Relaxed point defects in LiBiO3 (C2/m)

Each is one defect in a periodic cell, named by the atoms that it adds and removes. Nearby atoms may have rearranged, and its site needn't be the most stable one. Unless it was free, the lattice is the bulk crystal's, which may come from another functional.

One O vacancy (Bi12Li12O35, charge +1, atomic moments summing to 0.8 μB), loosely relaxed in r2SCAN:
59
Lattice="0 -9.5177 0 8.3843 -4.7588 0.0223 -4.3093 0 9.6429" pbc="T T T"
Bi 2.807 -7.931 0.012
Bi 5.598 -6.389 0.022
Bi 5.616 -12.679 0.05
O 1 -7.863 1.115
O 6.609 -7.89 1.114
O 3.805 -6.452 1.136
O 0.805 -4.766 1.136
O 3.807 -3.106 1.144
O 1.008 -1.699 1.105
O 6.668 -11.225 1.198
O 3.587 -9.547 1.189
O 6.369 -4.784 1.22
Li 0.075 -9.561 1.633
Li 2.934 -4.794 1.598
Li 5.711 -9.561 1.684
Li 0.829 -4.329 2.976
Li 3.34 -9.576 3.119
Li 6.142 -4.738 3.174
O -0.179 -9.572 3.605
O 2.694 -4.75 3.57
O 2.399 -11.2 3.716
O 5.543 -9.587 3.703
O 2.508 -7.891 3.677
O 5.263 -6.416 3.711
O -0.361 -3.094 3.729
O 5.228 -12.557 3.817
Bi 0.637 -7.9 4.75
Bi 3.445 -6.381 4.777
Bi 3.361 -3.181 4.835
Bi -2.146 -3.136 4.829
Bi 0.612 -1.59 4.856
Bi 6.022 -11.102 5.115
O 1.619 -6.32 5.833
O 4.425 -7.878 5.926
O 1.354 -9.452 5.996
O -1.197 -7.794 5.975
O -1.35 -4.76 6.039
O 4.185 -4.769 5.996
O 1.588 -3.105 5.952
O -1.174 -1.663 5.972
O 4.228 -11.17 6.064
Li -2.112 -9.539 6.503
Li 3.397 -9.457 6.514
Li 0.735 -4.745 6.558
Li 1.192 -9.515 8.002
Li -1.537 -4.761 8.049
Li 3.981 -4.775 7.987
O 3.076 -12.639 8.543
O -2.279 -9.531 8.46
O 3.281 -9.532 8.464
O 0.282 -7.861 8.526
O -2.487 -6.437 8.5
O 3.068 -6.431 8.511
O 0.516 -4.763 8.502
O -2.489 -3.111 8.499
O 0.325 -11.183 8.565
Bi 4.084 -7.915 9.613
Bi -4.291 -6.385 9.6
Bi -1.499 -1.63 9.638

One Bi vacancy (Bi11Li12O36, charge -5), loosely relaxed in r2SCAN:
59
Lattice="0 -9.5177 0 8.3843 -4.7588 0.0223 -4.3093 0 9.6429" pbc="T T T"
Bi 5.831 -12.523 0.024
Bi 0.002 -3.359 0.001
Bi 5.573 -6.369 0.058
O 3.836 -3.119 1.014
O 0.991 -1.675 1.029
O 3.552 -9.5 1.132
O 1.006 -8.036 1.235
O 6.568 -7.842 1.224
O 3.764 -6.382 1.186
O 6.384 -4.777 1.25
O 1.005 -4.571 1.276
O 6.353 -11.162 1.396
Li 0.045 -9.595 1.514
Li 5.581 -9.504 1.547
Li 2.866 -4.681 1.567
Li 3.295 -9.533 2.998
Li 0.541 -4.781 3.004
Li 6.152 -4.744 3.103
O -0.129 -9.552 3.594
O 5.449 -9.517 3.651
O 2.467 -7.854 3.688
O -0.353 -6.388 3.72
O 2.685 -4.741 3.677
O -0.339 -3.13 3.728
O 5.225 -12.668 3.8
O 2.467 -11.18 3.759
O 5.262 -6.389 3.752
Bi 0.646 -7.919 4.75
Bi -2.154 -6.368 4.819
Bi 3.439 -6.369 4.833
Bi -2.151 -3.164 4.813
Bi 0.635 -1.611 4.82
Bi 3.434 -12.679 4.918
O 4.435 -11.149 5.948
O -1.151 -7.912 5.861
O 4.415 -7.896 5.914
O 1.616 -6.426 5.909
O -1.183 -1.636 5.908
O 1.391 -9.506 5.981
O -1.369 -4.756 6.003
O 1.602 -3.102 5.962
O 4.204 -4.799 6.068
Li -2.073 -9.51 6.554
Li 3.552 -9.54 6.67
Li 0.786 -4.777 6.665
Li 1.211 -9.434 8.095
Li -1.502 -4.735 8.112
Li 4.036 -4.82 8.158
O -2.271 -6.398 8.261
O 3.057 -12.787 8.396
O -2.301 -9.535 8.408
O 3.076 -9.336 8.395
O -2.496 -3.079 8.434
O 0.315 -11.135 8.477
O 0.525 -4.74 8.529
O 0.241 -7.873 8.64
O 3.093 -6.429 8.639
Bi -1.749 -7.765 9.633
Bi -1.496 -1.611 9.602

One Bi vacancy (Bi11Li12O36, charge -4, atomic moments summing to 0.8 μB), loosely relaxed in r2SCAN:
59
Lattice="0 -9.5177 0 8.3843 -4.7588 0.0223 -4.3093 0 9.6429" pbc="T T T"
Bi 5.571 -6.362 0.048
Bi 5.821 -12.505 0.186
O 0.764 -8.021 0.851
O 0.985 -1.66 1.017
O 3.445 -9.414 1.12
O 3.704 -6.385 1.101
O 3.807 -3.097 1.076
O 6.552 -7.826 1.215
O 6.335 -4.798 1.315
O 0.987 -4.581 1.266
O 6.309 -11.11 1.526
Li -0.017 -9.623 1.483
Li 5.538 -9.443 1.559
Li 2.842 -4.692 1.57
Li 3.284 -9.524 3.023
Li 0.456 -4.814 2.97
Li 6.176 -4.782 3.169
O -0.099 -9.548 3.598
O 2.457 -11.197 3.719
O 5.438 -9.513 3.662
O 2.428 -7.869 3.703
O 2.685 -4.784 3.66
O -0.34 -3.127 3.718
O 5.252 -12.689 3.78
O -0.336 -6.419 3.75
O 5.24 -6.402 3.76
Bi 6.23 -11.135 4.836
Bi 0.636 -7.941 4.823
Bi 3.427 -6.389 4.849
Bi -2.152 -3.167 4.816
Bi 3.445 -3.183 4.845
Bi 0.65 -1.63 4.81
O 4.421 -11.182 5.917
O -1.179 -7.929 5.878
O 4.417 -7.894 5.93
O -1.158 -1.653 5.906
O 1.394 -9.547 6.002
O 1.627 -6.445 5.951
O -1.361 -4.757 5.99
O 1.646 -3.114 5.955
O 4.176 -4.793 6.068
Li -2.1 -9.549 6.485
Li 0.803 -4.771 6.64
Li 3.628 -9.574 6.7
Li 1.234 -9.443 8.084
O -2.23 -6.34 8.145
Li -1.449 -4.67 8.095
Li 4.093 -4.848 8.179
O -2.249 -9.553 8.339
O 3.09 -9.344 8.403
O -2.478 -3.065 8.441
O 0.627 -4.654 8.539
O 0.379 -11.135 8.567
O 0.267 -7.852 8.577
O 3.096 -6.412 8.649
O 3.297 -12.758 8.777
Bi -1.743 -7.745 9.474
Bi -4.307 -3.354 9.641
Bi -1.496 -1.602 9.608

One interstitial O atom (Bi12Li12O37, charge -2), loosely relaxed in r2SCAN:
61
Lattice="0 -9.5177 0 8.3843 -4.7588 0.0223 -4.3093 0 9.6429" pbc="T T T"
Bi 2.715 -7.927 0.031
Bi 0.019 -3.229 0.035
Bi 5.535 -12.643 0.131
Bi 8.335 -11.141 0.098
Bi 5.436 -6.372 0.191
O 0.941 -1.532 0.989
O 6.528 -11.125 1.199
O 3.52 -9.524 1.209
O 0.923 -7.927 1.151
O 6.555 -7.861 1.178
O 3.591 -6.428 1.219
O 3.692 -3.07 1.176
O 0.809 -4.836 1.272
O 6.348 -4.713 1.31
Li 5.591 -9.493 1.647
Li -0.01 -9.54 1.671
Li 2.786 -4.763 1.701
Li 3.354 -9.453 3.167
Li 0.599 -4.788 3.256
Li 6.133 -4.753 3.26
O 5.256 -12.519 3.517
O 2.366 -11.109 3.636
O -0.176 -9.574 3.626
O 5.434 -9.484 3.576
O -0.378 -6.446 3.574
O 2.654 -4.774 3.653
O -0.348 -3.115 3.728
O 2.503 -7.828 3.797
O 5.175 -6.404 3.784
Bi 3.461 -12.605 4.626
Bi 6.242 -11.103 4.742
Bi 0.632 -7.919 4.717
Bi 6.191 -7.91 4.814
Bi 0.632 -1.633 4.873
Bi 3.418 -6.309 5.083
O 4.418 -11.139 5.807
O -1.183 -7.87 5.821
O 1.423 -6.342 5.81
O 4.451 -4.531 5.82
O 1.746 -3.088 5.913
O 1.375 -9.504 6.017
O 4.425 -7.939 5.983
O -1.456 -4.771 5.959
O -1.178 -1.68 5.957
Li -1.999 -9.498 6.43
Li 3.51 -9.584 6.53
Li 1.324 -4.746 6.862
O 3.256 -5.774 7.451
Li 4.266 -13.779 7.774
Li -1.565 -4.802 7.916
Li 1.192 -9.472 7.997
O 2.786 -6.747 8.346
O -2.282 -9.481 8.377
O 3.261 -9.635 8.474
O -2.588 -6.457 8.533
O -2.449 -3.141 8.521
O 3.023 -12.615 8.632
O 0.302 -11.141 8.577
O 0.186 -7.889 8.606
O 0.451 -4.706 8.561
Bi -1.545 -1.593 9.593

One interstitial O atom (Bi12Li12O37, charge -1, atomic moments summing to 0.8 μB), loosely relaxed in r2SCAN:
61
Lattice="0 -9.5177 0 8.3843 -4.7588 0.0223 -4.3093 0 9.6429" pbc="T T T"
Bi 2.718 -7.927 0.038
Bi 0.007 -3.224 0.024
Bi 5.534 -12.652 0.124
Bi 8.329 -11.143 0.106
Bi 5.454 -6.372 0.176
O 0.908 -1.558 0.972
O 6.522 -11.139 1.202
O 3.503 -9.536 1.203
O 0.93 -7.911 1.165
O 6.569 -7.866 1.163
O 3.635 -6.43 1.216
O 3.682 -3.083 1.155
O 0.773 -4.794 1.261
O 6.341 -4.746 1.289
Li -0.005 -9.538 1.678
Li 5.589 -9.501 1.656
Li 2.779 -4.775 1.704
Li 3.355 -9.457 3.175
Li 0.593 -4.775 3.266
Li 6.136 -4.754 3.26
O 5.254 -12.52 3.521
O 2.364 -11.118 3.63
O -0.165 -9.565 3.632
O 5.445 -9.477 3.587
O -0.371 -6.444 3.573
O 2.658 -4.781 3.659
O -0.352 -3.103 3.73
O 2.507 -7.821 3.79
O 5.175 -6.401 3.789
Bi 3.463 -12.609 4.63
Bi 6.247 -11.103 4.742
Bi 0.635 -7.912 4.722
Bi 6.196 -7.902 4.827
Bi 0.632 -1.627 4.873
Bi 3.423 -6.311 5.059
O 4.423 -11.146 5.811
O -1.175 -7.86 5.827
O 1.449 -6.347 5.815
O 4.429 -4.549 5.82
O 1.756 -3.072 5.913
O 1.374 -9.499 6.012
O 4.426 -7.919 5.984
O -1.461 -4.768 5.962
O -1.168 -1.683 5.966
Li -1.997 -9.497 6.421
Li 3.514 -9.575 6.523
Li 1.305 -4.733 6.838
O 3.263 -5.772 7.459
Li 4.271 -13.773 7.778
Li -1.568 -4.807 7.916
Li 1.182 -9.478 7.994
O 2.777 -6.775 8.337
O -2.264 -9.481 8.384
O 3.267 -9.594 8.497
O -2.49 -3.153 8.526
O 3.018 -12.607 8.631
O 0.292 -11.16 8.576
O 0.204 -7.87 8.619
O -2.592 -6.451 8.554
O 0.472 -4.736 8.562
Bi -1.556 -1.597 9.585

One interstitial Bi atom (Bi13Li12O36, charge +5), loosely relaxed in r2SCAN:
61
Lattice="0 -9.5177 0 8.3843 -4.7588 0.0223 -4.3093 0 9.6429" pbc="T T T"
Bi 5.621 -12.626 0.382
Bi 5.619 -6.422 0.395
O 0.985 -7.986 0.892
O 0.986 -1.544 0.884
O 0.861 -4.766 1.032
O 3.625 -9.532 1.144
O 6.819 -11.142 1.17
O 6.818 -7.91 1.175
O 3.719 -3.092 1.224
O 3.722 -6.456 1.253
O 6.451 -4.764 1.396
Li 2.772 -4.77 1.508
Li 5.738 -9.529 1.749
Li 0.341 -9.535 2.028
Li 0.336 -4.762 2.826
Li 3.287 -9.523 3.101
Li 6.255 -4.752 3.332
O 2.573 -4.758 3.442
O 5.298 -12.59 3.598
O 5.307 -6.437 3.604
O 2.201 -11.134 3.687
O 5.398 -9.516 3.699
O 2.196 -7.91 3.667
O -0.224 -9.526 3.807
O -0.343 -6.299 3.943
O -0.338 -3.226 3.954
Bi 3.401 -6.423 4.44
Bi 3.404 -3.104 4.46
Bi 6.13 -11.121 4.922
Bi 6.135 -7.917 4.926
Bi 0.523 -7.926 4.972
Bi 0.523 -1.6 4.985
Li 0.298 -4.764 5.182
O 4.239 -7.76 5.835
O 1.659 -6.207 5.84
O 4.247 -11.288 5.852
O 4.029 -4.769 5.861
O 1.663 -3.32 5.854
O -1.264 -7.848 6.048
O 1.364 -9.518 6.127
O -1.504 -4.764 6.061
O -1.263 -1.679 6.062
Li 3.432 -9.522 6.385
Li -2.241 -9.52 6.51
Bi 2.368 -4.773 7.245
Li -1.438 -4.762 7.954
Li 1.292 -9.517 8.115
O -2.184 -9.519 8.41
O 3.354 -9.524 8.376
O -2.406 -6.435 8.426
O -2.417 -3.091 8.412
O 3.065 -12.846 8.645
O 0.471 -11.282 8.636
O 0.468 -7.758 8.646
O 3.056 -6.218 8.645
O 0.694 -4.766 8.615
Li -3.978 -9.517 9.324
Bi -4.192 -6.364 9.502
Bi -4.192 -3.168 9.504
Bi -1.423 -11.126 9.554
Bi -1.42 -7.925 9.569

One interstitial Bi atom (Bi13Li12O36, charge +3), loosely relaxed in r2SCAN:
61
Lattice="0 -9.5177 0 8.3843 -4.7588 0.0223 -4.3093 0 9.6429" pbc="T T T"
Bi 5.606 -12.628 0.444
Bi 5.606 -6.416 0.458
O 0.98 -7.998 0.913
O 0.985 -1.539 0.911
O 3.618 -9.529 1.147
O 0.839 -4.767 1.05
O 6.76 -11.093 1.223
O 6.763 -7.951 1.232
O 3.694 -6.48 1.311
O 3.693 -3.056 1.291
O 6.508 -4.763 1.445
Li 2.755 -4.766 1.475
Li 5.704 -9.527 1.755
Li 0.38 -9.549 2.033
Li 0.321 -4.771 2.832
Li 3.323 -9.523 3.096
O 2.511 -4.759 3.387
Li 6.27 -4.754 3.359
O 5.322 -12.558 3.53
O 5.333 -6.478 3.533
O 2.251 -11.088 3.63
O 2.251 -7.955 3.618
O 5.401 -9.519 3.696
O -0.202 -9.526 3.796
O -0.342 -6.294 3.915
O -0.334 -3.238 3.936
Bi 3.415 -6.414 4.373
Bi 3.412 -3.111 4.388
Bi 6.152 -11.129 4.897
Bi 0.569 -7.916 4.943
Bi 6.153 -7.914 4.904
Bi 0.571 -1.607 4.959
Li 0.339 -4.766 5.158
O 4.105 -4.767 5.649
O 4.272 -11.295 5.81
O 4.264 -7.752 5.8
O 1.686 -6.298 5.754
O 1.697 -3.216 5.781
O -1.247 -7.866 6.004
O -1.249 -1.66 6.015
O 1.378 -9.515 6.119
O -1.48 -4.766 6.054
Li 3.454 -9.523 6.388
Li -2.251 -9.52 6.482
Bi 2.384 -4.774 7.242
Li -1.422 -4.765 7.981
Li 1.271 -9.515 8.116
O -2.214 -9.519 8.417
O 3.339 -9.526 8.387
O -2.427 -6.415 8.475
O -2.434 -3.113 8.464
O 3.029 -12.736 8.726
O 0.443 -11.286 8.668
O 0.442 -7.755 8.681
O 3.028 -6.317 8.727
O 0.631 -4.765 8.809
Li -4.025 -9.518 9.363
Bi -4.244 -6.369 9.538
Bi -4.244 -3.167 9.54
Bi -1.439 -7.919 9.589
Bi -1.439 -1.612 9.576

One interstitial Bi atom (Bi13Li12O36, charge +4, atomic moments summing to 0.9 μB), loosely relaxed in r2SCAN:
61
Lattice="0 -9.5177 0 8.3843 -4.7588 0.0223 -4.3093 0 9.6429" pbc="T T T"
Bi 5.619 -12.627 0.421
Bi 5.617 -6.421 0.426
O 0.988 -7.993 0.899
O 0.99 -1.542 0.892
O 0.852 -4.766 1.036
O 3.623 -9.531 1.147
O 6.798 -11.118 1.202
O 6.797 -7.932 1.201
O 3.711 -6.469 1.279
O 3.709 -3.074 1.26
O 6.474 -4.766 1.427
Li 2.764 -4.77 1.496
Li 5.718 -9.528 1.752
Li 0.386 -9.534 2.033
Li 0.293 -4.76 2.815
Li 3.31 -9.522 3.099
Li 6.263 -4.754 3.347
O 2.548 -4.76 3.416
O 5.31 -12.576 3.57
O 2.22 -7.931 3.643
O 5.316 -6.454 3.579
O 2.224 -11.112 3.655
O 5.4 -9.517 3.7
O -0.212 -9.524 3.798
O -0.348 -6.293 3.931
O -0.346 -3.229 3.941
Bi 3.404 -6.421 4.416
Bi 3.406 -3.106 4.425
Bi 6.137 -11.123 4.915
Bi 6.14 -7.916 4.922
Bi 0.543 -7.919 4.959
Bi 0.543 -1.605 4.969
Li 0.314 -4.763 5.163
O 4.252 -11.286 5.83
O 4.246 -7.762 5.823
O 1.668 -6.256 5.798
O 4.061 -4.766 5.763
O 1.67 -3.268 5.81
O -1.26 -7.859 6.026
O -1.258 -1.668 6.04
O 1.367 -9.518 6.122
O -1.49 -4.765 6.061
Li 3.435 -9.524 6.384
Li -2.243 -9.521 6.502
Bi 2.364 -4.769 7.245
Li -1.432 -4.766 7.965
Li 1.284 -9.519 8.114
O -2.19 -9.521 8.409
O 3.348 -9.527 8.377
O -2.412 -6.427 8.446
O -2.417 -3.103 8.434
O 3.05 -12.79 8.69
O 0.466 -11.282 8.66
O 0.461 -7.76 8.664
O 3.046 -6.266 8.686
O 0.658 -4.766 8.719
Li -3.992 -9.521 9.327
Bi -4.213 -6.369 9.515
Bi -4.214 -3.165 9.512
Bi -1.427 -11.128 9.563
Bi -1.425 -7.924 9.576

O in place of one Li atom (Bi12Li11O37, charge +1), loosely relaxed in r2SCAN:
60
Lattice="0 -9.5177 0 8.3843 -4.7588 0.0223 -4.3093 0 9.6429" pbc="T T T"
Bi 8.243 -11.2 0.085
Bi 2.713 -1.733 0.07
O 6.513 -7.959 1.066
O 3.761 -6.539 1.102
O 6.456 -11.267 1.17
O 3.538 -9.609 1.218
O 0.729 -4.882 1.189
O 6.127 -4.854 1.182
O 3.728 -3.207 1.152
O 1.007 -1.946 1.243
O 0.969 -7.873 1.512
Li 5.611 -9.573 1.656
Li 2.88 -4.87 1.689
O 0.484 -9.167 1.913
Li 0.629 -4.68 3.14
Li 6.148 -4.706 3.059
Li 3.387 -9.413 3.178
O -0.058 -9.223 3.323
O 5.472 -9.449 3.614
O -0.328 -3.039 3.63
O 5.254 -12.562 3.691
O 2.516 -11.09 3.676
O 5.25 -6.361 3.689
O -0.287 -6.291 3.743
O 2.702 -4.708 3.667
O 2.473 -7.772 3.785
Bi 0.705 -11.078 4.704
Bi 3.484 -12.611 4.836
Bi 6.247 -11.058 4.775
Bi -2.119 -3.082 4.768
Bi 0.708 -7.726 4.917
Bi 3.509 -6.285 4.871
O -1.114 -1.465 5.74
O 4.48 -11.114 5.939
O 1.389 -9.465 5.936
O -1.154 -7.841 5.859
O 1.653 -3.003 5.894
O 4.501 -7.791 5.958
O 1.712 -6.29 6.02
O -1.377 -4.695 5.974
O 4.254 -4.681 6.057
Li -2.09 -9.459 6.509
Li 3.575 -9.469 6.516
Li 0.72 -4.647 6.485
Li 1.167 -9.633 7.949
Li -1.64 -4.834 7.962
Li 3.977 -4.819 8.039
O 0.437 -4.834 8.404
O 0.188 -11.257 8.549
O -2.375 -9.594 8.544
O 3.259 -9.619 8.472
O 0.252 -7.943 8.465
O 3.082 -6.483 8.535
O -2.557 -3.184 8.504
O 3.038 -12.728 8.62
O -2.628 -6.611 8.653
Bi -1.471 -8.037 9.648
Bi 1.256 -6.438 9.584
Bi 4.038 -7.995 9.661
Bi 1.176 -3.25 9.651

O in place of one Li atom (Bi12Li11O37, charge +3), loosely relaxed in r2SCAN:
60
Lattice="0 -9.5177 0 8.3843 -4.7588 0.0223 -4.3093 0 9.6429" pbc="T T T"
Bi 8.35 -11.14 0.039
Bi 5.514 -6.34 0.027
Bi 2.759 -7.847 0.06
O 6.537 -11.137 1.097
O 3.755 -3.001 1.055
O 3.514 -9.515 1.212
O 6.536 -7.83 1.163
O 1.041 -7.712 1.246
O 3.755 -6.38 1.166
O 0.72 -4.675 1.162
O 6.183 -4.738 1.22
Li 5.626 -9.516 1.686
Li 2.878 -4.696 1.674
O 0.78 -1.41 1.746
O 0.127 -9.855 1.984
Li 0.618 -4.769 3.147
Li 5.974 -4.77 3.103
Li 3.362 -9.56 3.21
O -0.172 -9.706 3.306
O 5.441 -9.54 3.62
O 5.221 -12.611 3.664
O 5.239 -6.476 3.678
O -0.313 -6.415 3.692
O 2.683 -4.781 3.667
O -0.292 -3.136 3.745
O 2.404 -11.203 3.807
O 2.429 -7.898 3.751
Bi 6.233 -11.142 4.78
Bi 6.235 -7.954 4.794
Bi 3.49 -6.386 4.845
Bi 3.495 -12.719 4.859
Bi 0.703 -7.796 4.901
Bi 0.695 -1.775 5.016
O -1.152 -7.961 5.81
O 4.474 -11.218 5.947
O -1.181 -1.638 5.888
O 1.343 -9.525 5.95
O 4.469 -7.887 5.957
O 1.719 -6.413 6.031
O -1.375 -4.789 5.984
O 4.289 -4.798 6.021
O 1.728 -3.209 6.061
Li 3.59 -9.561 6.472
Li -2.101 -9.53 6.48
Li 0.72 -4.817 6.535
Li 1.212 -9.466 7.949
Li -1.631 -4.73 7.965
Li 4.009 -4.747 7.99
O 0.347 -11.169 8.397
O 3.251 -9.55 8.409
O -2.355 -9.48 8.507
O -2.55 -6.391 8.544
O 0.45 -4.738 8.463
O 3.113 -12.648 8.564
O 0.24 -7.856 8.562
O 3.085 -6.342 8.64
O -2.621 -2.938 8.656
Bi -1.372 -11.028 9.509
Bi 1.301 -12.657 9.608
Bi 3.91 -7.988 9.587

O in place of one Li atom (Bi12Li11O37, charge -1), loosely relaxed in r2SCAN:
60
Lattice="0 -9.5177 0 8.3843 -4.7588 0.0223 -4.3093 0 9.6429" pbc="T T T"
Bi 0.013 -3.136 0.031
O 3.799 -6.425 1.041
O 6.547 -11.144 1.079
O 3.594 -9.518 1.101
O 6.56 -7.879 1.106
O 3.767 -3.113 1.104
O 0.771 -4.764 1.182
O 6.188 -4.758 1.222
O 1.073 -1.786 1.184
O 1.192 -7.588 1.282
Li 2.886 -4.786 1.646
Li 5.617 -9.521 1.672
O 0.629 -8.72 1.74
Li 3.102 -9.528 2.994
Li 0.545 -4.79 3.141
Li 6.26 -4.778 3.127
O 5.454 -9.55 3.648
O 2.643 -4.788 3.626
O 5.242 -12.655 3.738
O 2.39 -11.197 3.744
O 5.229 -6.421 3.738
O -0.359 -3.14 3.748
O 2.4 -7.891 3.761
O -0.364 -6.449 3.76
O -0.292 -9.583 3.903
Bi 6.207 -7.941 4.839
Bi 3.414 -6.394 4.835
Bi 3.42 -3.174 4.81
Bi 6.21 -11.15 4.867
Bi 0.605 -7.955 4.894
Bi 0.61 -1.656 4.914
O 4.387 -11.196 5.946
O 4.404 -7.888 5.945
O -1.197 -7.847 6.028
O 1.622 -6.433 5.965
O -1.405 -4.783 6.018
O 4.184 -4.779 6.02
O 1.641 -3.161 5.968
O -1.192 -1.769 6.032
O 1.441 -9.554 6.079
Li -2.12 -9.582 6.431
Li 3.484 -9.525 6.469
Li 0.692 -4.795 6.488
Li 1.259 -9.536 8.022
Li 4.011 -4.771 8.014
Li -1.581 -4.715 7.966
O -2.347 -9.552 8.406
O 3.279 -9.468 8.438
O 0.386 -7.85 8.436
O -2.511 -6.368 8.437
O 0.506 -4.755 8.419
O 0.282 -11.183 8.513
O -2.528 -3.109 8.488
O 3.088 -12.673 8.569
O 3.114 -6.392 8.563
Bi -1.432 -7.895 9.452
Bi 4.045 -11.071 9.575
Bi 1.303 -6.347 9.637
Bi -1.532 -1.626 9.626
Bi 1.256 -12.675 9.656

O in place of one Li atom (Bi12Li11O37, charge +2, atomic moments summing to 0.9 μB), loosely relaxed in r2SCAN:
60
Lattice="0 -9.5177 0 8.3843 -4.7588 0.0223 -4.3093 0 9.6429" pbc="T T T"
Bi 5.516 -3.23 0.02
Bi 2.743 -1.72 0.061
O 6.534 -7.942 1.062
O 3.756 -6.55 1.066
O 0.729 -4.885 1.148
O 6.52 -11.243 1.153
O 3.53 -9.571 1.207
O 6.163 -4.832 1.198
O 3.753 -3.19 1.151
O 1.046 -1.908 1.241
Li 5.627 -9.555 1.669
O 0.847 -7.972 1.672
Li 2.886 -4.864 1.673
O 0.296 -9.134 1.963
Li 0.622 -4.711 3.124
Li 6.046 -4.733 3.078
Li 3.382 -9.432 3.192
O -0.108 -9.246 3.319
O 5.452 -9.472 3.613
O -0.321 -3.067 3.65
O 5.252 -12.563 3.682
O 2.476 -11.107 3.717
O 5.232 -6.398 3.668
O 2.694 -4.721 3.657
O 2.438 -7.795 3.809
O -0.291 -6.309 3.762
Bi 3.491 -12.634 4.834
Bi 6.238 -11.067 4.786
Bi 6.251 -7.868 4.78
Bi 0.702 -1.639 4.796
Bi 3.502 -6.301 4.863
Bi 0.696 -7.72 4.97
O -1.131 -1.512 5.77
O 4.47 -11.132 5.945
O 1.356 -9.485 5.932
O -1.17 -7.85 5.884
O 4.494 -7.802 5.95
O 1.725 -6.294 6.05
O -1.376 -4.706 5.976
O 4.28 -4.701 6.03
O 1.684 -3.055 5.955
Li -2.09 -9.484 6.482
Li 3.583 -9.464 6.471
Li 0.721 -4.672 6.503
Li 1.19 -9.605 7.937
Li -1.623 -4.806 7.953
Li 4.006 -4.801 7.999
O 3.255 -9.542 8.412
O 0.313 -7.906 8.414
O 0.449 -4.812 8.426
O -2.36 -9.583 8.513
O 3.109 -6.429 8.544
O -2.542 -3.165 8.505
O 3.074 -12.721 8.615
O 0.229 -11.226 8.562
O -2.618 -6.607 8.644
Bi 3.919 -11.114 9.608
Bi -1.408 -8.039 9.551
Bi 1.291 -6.41 9.588
Bi 4.054 -7.938 9.658

O in place of one Bi atom (Bi11Li12O37, charge +1, atomic moments summing to 1.7 μB), loosely relaxed in r2SCAN:
60
Lattice="0 -9.5177 0 8.3843 -4.7588 0.0223 -4.3093 0 9.6429" pbc="T T T"
Bi 2.766 -1.604 0.007
Bi 5.626 -12.621 0.139
O 0.231 -8.354 0.433
O -0.341 -5.952 0.821
O 3.799 -6.433 1.036
O 3.333 -9.375 1.127
O 6.646 -7.733 1.092
O 0.943 -1.857 1.05
O 3.837 -2.995 1.216
O 6.272 -4.741 1.326
O 6.78 -10.906 1.356
O 0.277 -4.891 1.379
Li 5.666 -9.191 1.798
Li 3.177 -4.776 1.759
Li -0.168 -0.433 1.758
Li 3.282 -9.48 3.142
Li 6.159 -4.745 3.292
Li 0.581 -4.768 3.362
O 2.653 -4.752 3.605
O 5.26 -12.579 3.676
O 2.416 -11.17 3.684
O -0.149 -9.547 3.654
O 5.436 -9.482 3.693
O 2.381 -7.83 3.664
O -0.364 -6.427 3.74
O 5.243 -6.424 3.733
O -0.354 -3.114 3.766
Bi 3.456 -12.653 4.773
Bi -2.161 -6.357 4.847
Bi 3.422 -6.377 4.805
Bi 0.623 -7.923 4.851
Bi -2.159 -3.139 4.881
Bi 0.65 -1.62 4.859
O 4.421 -11.192 5.94
O -1.182 -7.884 5.945
O 1.63 -6.393 5.921
O 4.238 -4.753 5.942
O 1.427 -9.521 6.004
O 4.409 -7.833 5.986
O -1.365 -4.767 6.034
O 1.705 -3.09 5.974
O -1.13 -1.677 6
Li -2.058 -9.549 6.39
Li 3.524 -9.549 6.502
Li 0.751 -4.729 6.518
Li 4.182 -4.901 7.832
Li 1.274 -9.453 7.963
Li -1.602 -4.835 7.985
O -2.244 -9.613 8.326
O 3.159 -9.425 8.347
O 0.361 -7.821 8.432
O -2.556 -6.419 8.498
O 3.101 -6.278 8.521
O 0.61 -4.64 8.489
O -2.407 -3.177 8.54
O 0.428 -11.078 8.702
O 3.563 -12.897 9.057
Bi 4.016 -7.971 9.395
Bi -1.51 -7.839 9.358
Bi 1.288 -6.335 9.611

O in place of one Bi atom (Bi11Li12O37, charge +3, atomic moments summing to 1.6 μB), loosely relaxed in r2SCAN:
60
Lattice="0 -9.5177 0 8.3843 -4.7588 0.0223 -4.3093 0 9.6429" pbc="T T T"
Bi 5.631 -12.653 0.136
Bi 2.809 -11.111 0.089
O 0.302 -8.227 0.423
O 7.958 -10.6 0.68
O 3.603 -6.354 0.842
O 3.376 -9.345 1.131
O 6.567 -7.742 1.095
O 0.981 -1.715 1.148
O 3.866 -3.016 1.234
O 6.811 -10.881 1.334
O 0.287 -4.875 1.287
O 6.268 -4.798 1.291
Li -0.138 -9.835 1.843
Li 3.156 -4.756 1.829
Li 5.589 -9.184 1.863
Li 3.28 -9.49 3.197
Li 6.138 -4.778 3.319
Li 0.588 -4.801 3.383
O 5.254 -12.59 3.695
O 2.466 -11.179 3.747
O -0.171 -9.568 3.713
O 5.407 -9.523 3.726
O 2.373 -7.848 3.667
O -0.362 -6.48 3.701
O 5.218 -6.478 3.689
O 2.657 -4.766 3.654
O -0.346 -3.119 3.743
Bi 3.473 -12.684 4.828
Bi -2.133 -6.378 4.842
Bi 3.421 -6.413 4.815
Bi 0.635 -7.944 4.869
Bi -2.15 -3.155 4.862
Bi 0.669 -1.656 4.873
O 1.636 -6.423 5.946
O 4.274 -4.8 5.944
O 1.461 -9.544 6.012
O -1.165 -7.879 5.982
O 4.431 -7.857 5.995
O -1.325 -4.774 5.999
O 1.732 -3.092 6.029
O -1.117 -1.716 6.018
O 4.513 -11.275 6.07
Li -2.055 -9.581 6.341
Li 3.552 -9.605 6.374
Li 0.761 -4.743 6.455
Li 4.162 -4.949 7.802
Li 1.178 -9.508 7.899
Li -1.544 -4.687 7.895
O -2.248 -9.627 8.329
O 3.144 -9.323 8.317
O 0.328 -7.844 8.401
O -2.583 -6.327 8.388
O 3.072 -6.344 8.501
O 0.624 -4.633 8.452
O 0.431 -11.089 8.724
O -2.455 -3.156 8.651
O 3.611 -12.859 9.057
Bi -1.534 -7.904 9.304
Bi 1.233 -6.341 9.55
Bi 4.038 -7.838 9.576
